Relaxed structures from a DFT study of XeF2 adsorbed on fluorinated monoclinic HfO2(001), with 7.6 bridging F per nm²

They can include metastable forms and reference structures, such as a clean host or a free molecule. Learned potentials proposed many of the starting structures, and made any amorphous part.

A slab (F18Hf32O56Xe), relaxed in r2SCAN+rVV10 with the first 28 atoms held:
107
Lattice="10.179 0 0 0 10.3684 0 0 0 31" pbc="T T F"
F 4.031 1.17 5
F 9.121 1.17 5
F 4.032 6.354 5
F 9.121 6.354 5
O 4.256 3.743 5.235
O 9.346 3.743 5.235
O 4.256 8.927 5.235
O 9.346 8.927 5.235
F 1.398 0.967 5.609
F 6.487 0.967 5.609
F 1.398 6.151 5.609
F 6.488 6.151 5.609
Hf 3.034 4.912 6.149
Hf 8.123 4.912 6.149
Hf 3.034 10.096 6.149
Hf 8.123 10.096 6.149
Hf 0.001 2.387 6.374
Hf 5.09 2.387 6.374
Hf 0.001 7.572 6.374
Hf 5.09 7.572 6.374
O 1.676 3.53 6.748
O 6.765 3.53 6.748
O 1.676 8.714 6.748
O 6.765 8.714 6.748
O 3.606 1.24 7.465
O 8.695 1.24 7.466
O 3.606 6.424 7.466
O 8.695 6.424 7.465
O 4.037 3.888 7.77
O 9.126 3.889 7.769
O 4.035 9.073 7.775
O 9.129 9.073 7.77
O 0.855 1.596 8.264
O 5.941 1.597 8.263
O 0.852 6.783 8.262
O 5.944 6.779 8.261
Hf 2.461 2.775 8.667
Hf 7.549 2.772 8.662
Hf 2.456 7.961 8.669
Hf 7.55 7.957 8.664
Hf 4.707 0.227 9.115
Hf 9.806 0.223 9.117
Hf 4.706 5.411 9.111
Hf 9.795 5.412 9.111
O 1.268 4.219 9.448
O 6.361 9.405 9.444
O 6.354 4.212 9.452
O 1.275 9.402 9.464
O 3.139 1.325 10.062
O 8.233 1.324 10.055
O 3.138 6.512 10.055
O 8.229 6.509 10.053
O 3.614 3.845 10.345
O 8.7 3.848 10.341
O 8.711 9.029 10.344
O 3.619 9.035 10.36
O 0.4 6.142 10.947
O 5.483 6.138 10.945
O 0.398 0.949 10.96
O 5.487 0.951 10.954
Hf 2.053 4.948 11.282
Hf 7.134 4.943 11.284
Hf 2.065 10.138 11.315
Hf 7.14 10.122 11.283
Hf 4.289 2.391 11.743
Hf 9.371 2.396 11.725
Hf 4.295 7.587 11.738
Hf 9.396 7.588 11.734
O 0.807 3.572 12.113
O 5.899 3.575 12.139
O 0.839 8.746 12.137
O 5.933 8.72 12.104
O 7.783 1.28 12.639
O 2.712 6.475 12.64
O 7.817 6.462 12.633
O 2.708 1.298 12.662
O 3.147 3.941 12.923
O 8.244 3.927 12.925
O 8.258 9.116 12.921
O 3.18 9.135 12.969
O 10.129 1.669 13.644
O 5.089 6.801 13.642
O 5.051 1.666 13.657
O 10.165 6.843 13.665
Hf 1.639 2.78 13.989
Hf 6.75 2.77 14.015
Hf 6.769 7.94 14
Hf 1.677 7.967 14.025
Hf 8.796 0.265 14.256
Hf 3.719 5.447 14.25
Hf 8.811 5.447 14.252
Hf 3.724 0.288 14.365
F 5.371 9.32 14.697
F 0.28 4.223 14.777
F 5.348 4.19 14.809
F 0.274 9.412 14.763
O 2.364 1.421 15.188
O 7.58 1.433 15.187
O 2.506 6.609 15.184
O 7.592 6.606 15.184
F 2.737 3.977 15.399
F 7.813 3.995 15.392
F 2.7 9.169 15.439
F 7.816 9.175 15.387
F 4.652 0.733 16.322
Xe 3.914 2.056 17.767
F 3.332 3.269 19.186

A slab (F18Hf32O56Xe), relaxed in r2SCAN+rVV10 with the first 28 atoms held:
107
Lattice="10.179 0 0 0 10.3684 0 0 0 31" pbc="T T F"
F 4.031 1.17 5
F 9.121 1.17 5
F 4.032 6.354 5
F 9.121 6.354 5
O 4.256 3.743 5.235
O 9.346 3.743 5.235
O 4.256 8.927 5.235
O 9.346 8.927 5.235
F 1.398 0.967 5.609
F 6.487 0.967 5.609
F 1.398 6.151 5.609
F 6.488 6.151 5.609
Hf 3.034 4.912 6.149
Hf 8.123 4.912 6.149
Hf 3.034 10.096 6.149
Hf 8.123 10.096 6.149
Hf 0.001 2.387 6.374
Hf 5.09 2.387 6.374
Hf 0.001 7.572 6.374
Hf 5.09 7.572 6.374
O 1.676 3.53 6.748
O 6.765 3.53 6.748
O 1.676 8.714 6.748
O 6.765 8.714 6.748
O 3.606 1.24 7.465
O 8.695 1.24 7.466
O 3.606 6.424 7.466
O 8.695 6.424 7.465
O 4.035 3.889 7.775
O 9.129 3.889 7.771
O 4.037 9.072 7.77
O 9.126 9.073 7.769
O 0.852 1.599 8.262
O 5.944 1.595 8.26
O 0.854 6.781 8.265
O 5.941 6.781 8.263
Hf 2.456 2.777 8.669
Hf 7.55 2.773 8.664
Hf 2.461 7.959 8.667
Hf 7.549 7.956 8.663
Hf 4.706 0.227 9.111
Hf 9.795 0.228 9.111
Hf 4.707 5.412 9.115
Hf 9.806 5.407 9.117
O 6.362 4.221 9.444
O 1.269 9.403 9.448
O 1.276 4.217 9.464
O 6.354 9.396 9.452
O 3.139 1.328 10.055
O 8.229 1.325 10.053
O 3.139 6.509 10.063
O 8.233 6.509 10.055
O 8.711 3.845 10.344
O 3.614 9.029 10.346
O 8.7 9.032 10.341
O 3.62 3.852 10.36
O 0.4 0.958 10.947
O 5.484 0.954 10.945
O 0.398 6.133 10.96
O 5.487 6.136 10.954
Hf 7.14 4.938 11.283
Hf 2.066 4.954 11.315
Hf 2.053 10.132 11.282
Hf 7.134 10.128 11.284
Hf 4.295 2.404 11.738
Hf 9.396 2.404 11.733
Hf 4.289 7.576 11.744
Hf 9.372 7.58 11.726
O 5.933 3.536 12.104
O 0.839 3.562 12.136
O 0.807 8.756 12.114
O 5.899 8.76 12.139
O 2.712 1.291 12.64
O 7.818 1.278 12.632
O 7.784 6.465 12.639
O 2.708 6.481 12.663
O 8.258 3.933 12.921
O 3.148 9.125 12.924
O 8.244 9.112 12.925
O 3.18 3.95 12.969
O 5.09 1.615 13.64
O 10.13 6.853 13.645
O 10.165 1.658 13.665
O 5.052 6.85 13.657
Hf 1.677 2.785 14.025
Hf 6.77 2.756 13.999
Hf 1.64 7.965 13.991
Hf 6.751 7.955 14.014
Hf 3.719 0.265 14.249
Hf 8.811 0.264 14.252
Hf 8.795 5.45 14.257
Hf 3.725 5.472 14.367
F 5.369 4.132 14.695
F 0.271 4.228 14.763
F 0.277 9.406 14.778
F 5.345 9.372 14.811
O 2.509 1.429 15.184
O 7.593 1.422 15.184
O 2.373 6.613 15.192
O 7.579 6.619 15.188
F 2.696 3.988 15.439
F 7.813 3.992 15.387
F 2.731 9.169 15.399
F 7.81 9.18 15.392
F 4.664 5.903 16.321
Xe 4.02 7.321 17.72
F 3.522 8.624 19.089

A slab (F18Hf32O56Xe), relaxed in r2SCAN+rVV10 with the first 28 atoms held:
107
Lattice="10.179 0 0 0 10.3684 0 0 0 31" pbc="T T F"
F 4.031 1.17 5
F 9.121 1.17 5
F 4.032 6.354 5
F 9.121 6.354 5
O 4.256 3.743 5.235
O 9.346 3.743 5.235
O 4.256 8.927 5.235
O 9.346 8.927 5.235
F 1.398 0.967 5.609
F 6.487 0.967 5.609
F 1.398 6.151 5.609
F 6.488 6.151 5.609
Hf 3.034 4.912 6.149
Hf 8.123 4.912 6.149
Hf 3.034 10.096 6.149
Hf 8.123 10.096 6.149
Hf 0.001 2.387 6.374
Hf 5.09 2.387 6.374
Hf 0.001 7.572 6.374
Hf 5.09 7.572 6.374
O 1.676 3.53 6.748
O 6.765 3.53 6.748
O 1.676 8.714 6.748
O 6.765 8.714 6.748
O 3.606 1.24 7.465
O 8.695 1.24 7.466
O 3.606 6.424 7.466
O 8.695 6.424 7.465
O 4.035 3.885 7.769
O 9.13 3.888 7.765
O 4.035 9.07 7.768
O 9.13 9.072 7.764
O 0.854 1.601 8.261
O 5.946 1.592 8.252
O 0.853 6.786 8.262
O 5.946 6.776 8.252
Hf 2.457 2.783 8.68
Hf 7.553 2.768 8.661
Hf 2.457 7.967 8.679
Hf 7.552 7.953 8.662
Hf 4.705 0.227 9.112
Hf 9.811 0.221 9.12
Hf 4.706 5.41 9.111
Hf 9.811 5.405 9.12
O 6.352 4.207 9.441
O 6.352 9.394 9.439
O 1.278 4.221 9.467
O 1.277 9.405 9.466
O 3.135 1.324 10.063
O 8.234 1.324 10.05
O 3.136 6.507 10.06
O 8.234 6.508 10.05
O 8.7 3.847 10.331
O 8.7 9.032 10.331
O 3.618 3.848 10.354
O 3.616 9.033 10.351
O 5.485 0.953 10.932
O 5.484 6.134 10.931
O 0.405 0.961 10.951
O 0.404 6.144 10.951
Hf 7.121 4.927 11.279
Hf 2.089 4.972 11.333
Hf 7.12 10.111 11.278
Hf 2.087 10.154 11.331
Hf 9.375 2.396 11.711
Hf 9.374 7.579 11.712
Hf 4.278 2.393 11.756
Hf 4.275 7.573 11.752
O 5.925 3.529 12.12
O 0.803 3.597 12.123
O 5.925 8.711 12.113
O 0.801 8.78 12.12
O 7.805 1.252 12.621
O 2.66 1.366 12.643
O 7.799 6.436 12.622
O 2.652 6.557 12.63
O 8.251 3.906 12.909
O 8.248 9.09 12.909
O 3.186 3.994 12.959
O 3.185 9.175 12.955
O 5.074 1.562 13.599
O 10.122 1.674 13.64
O 5.067 6.749 13.597
O 10.115 6.858 13.638
Hf 1.657 8.001 13.949
Hf 6.757 2.716 13.99
Hf 1.656 2.833 13.95
Hf 6.752 7.901 13.984
Hf 8.827 0.226 14.232
Hf 8.822 5.412 14.234
Hf 3.807 0.268 14.548
Hf 3.825 5.454 14.588
F 5.359 3.983 14.749
F 5.364 9.194 14.728
F 0.278 4.232 14.763
F 0.278 9.411 14.761
O 2.222 1.324 15.119
O 2.23 6.504 15.119
O 7.598 1.375 15.186
O 7.594 6.565 15.188
F 2.705 3.852 15.426
F 7.822 3.947 15.355
F 2.706 9.035 15.417
F 7.822 9.129 15.354
F 4.623 5.963 16.244
F 4.541 0.756 16.255
Xe 5.677 8.714 18.175

A slab (F18Hf32O56Xe, net moment 2 μB), relaxed in r2SCAN+rVV10 with the first 28 atoms held:
107
Lattice="10.179 0 0 0 10.3684 0 0 0 31" pbc="T T F"
F 4.031 1.17 5
F 9.121 1.17 5
F 4.032 6.354 5
F 9.121 6.354 5
O 4.256 3.743 5.235
O 9.346 3.743 5.235
O 4.256 8.927 5.235
O 9.346 8.927 5.235
F 1.398 0.967 5.609
F 6.487 0.967 5.609
F 1.398 6.151 5.609
F 6.488 6.151 5.609
Hf 3.034 4.912 6.149
Hf 8.123 4.912 6.149
Hf 3.034 10.096 6.149
Hf 8.123 10.096 6.149
Hf 0.001 2.387 6.374
Hf 5.09 2.387 6.374
Hf 0.001 7.572 6.374
Hf 5.09 7.572 6.374
O 1.676 3.53 6.748
O 6.765 3.53 6.748
O 1.676 8.714 6.748
O 6.765 8.714 6.748
O 3.606 1.24 7.465
O 8.695 1.24 7.466
O 3.606 6.424 7.466
O 8.695 6.424 7.465
O 4.035 3.887 7.769
O 9.131 3.889 7.766
O 4.035 9.072 7.769
O 9.131 9.073 7.766
O 0.855 1.597 8.262
O 5.94 1.598 8.263
O 0.855 6.782 8.263
O 5.94 6.782 8.264
Hf 2.458 2.782 8.67
Hf 7.551 2.771 8.655
Hf 2.458 7.965 8.67
Hf 7.551 7.955 8.655
Hf 4.706 0.224 9.112
Hf 9.806 0.223 9.114
Hf 4.706 5.407 9.112
Hf 9.806 5.407 9.114
O 6.359 4.22 9.432
O 6.359 9.404 9.431
O 1.274 4.219 9.464
O 1.274 9.403 9.464
O 3.13 1.324 10.077
O 8.231 1.322 10.052
O 3.129 6.508 10.078
O 8.23 6.506 10.053
O 3.616 3.844 10.342
O 8.7 3.842 10.329
O 3.616 9.027 10.342
O 8.701 9.026 10.329
O 0.406 0.962 10.948
O 0.405 6.146 10.948
O 5.471 0.93 10.95
O 5.47 6.114 10.952
Hf 7.121 4.922 11.277
Hf 2.085 4.975 11.304
Hf 7.121 10.105 11.277
Hf 2.085 10.158 11.303
Hf 9.357 2.384 11.704
Hf 9.357 7.569 11.705
Hf 4.279 2.388 11.754
Hf 4.279 7.572 11.755
O 5.926 3.513 12.094
O 0.801 3.589 12.114
O 5.928 8.692 12.092
O 0.801 8.772 12.114
O 7.797 1.256 12.623
O 7.797 6.441 12.625
O 2.676 1.318 12.709
O 2.676 6.503 12.709
O 8.247 3.907 12.907
O 3.173 3.968 12.918
O 8.247 9.092 12.907
O 3.173 9.153 12.917
O 5.052 1.615 13.62
O 10.135 1.659 13.626
O 5.051 6.8 13.628
O 10.135 6.843 13.628
Hf 1.622 2.837 13.898
Hf 1.625 8.022 13.899
Hf 6.769 2.714 14
Hf 6.769 7.898 14.003
Hf 8.802 0.234 14.244
Hf 8.801 5.418 14.246
Hf 3.801 0.257 14.45
Hf 3.802 5.435 14.451
F 5.401 4.118 14.691
F 0.308 4.244 14.741
F 5.41 9.321 14.672
F 0.314 9.432 14.739
O 2.051 1.206 15.155
O 7.569 1.367 15.169
O 2.053 6.389 15.152
O 7.572 6.552 15.171
F 2.769 3.738 15.352
F 7.859 3.93 15.362
F 2.778 8.924 15.353
F 7.87 9.112 15.361
F 4.258 0.883 16.197
F 4.251 6.035 16.208
Xe 5.695 8.551 18.133
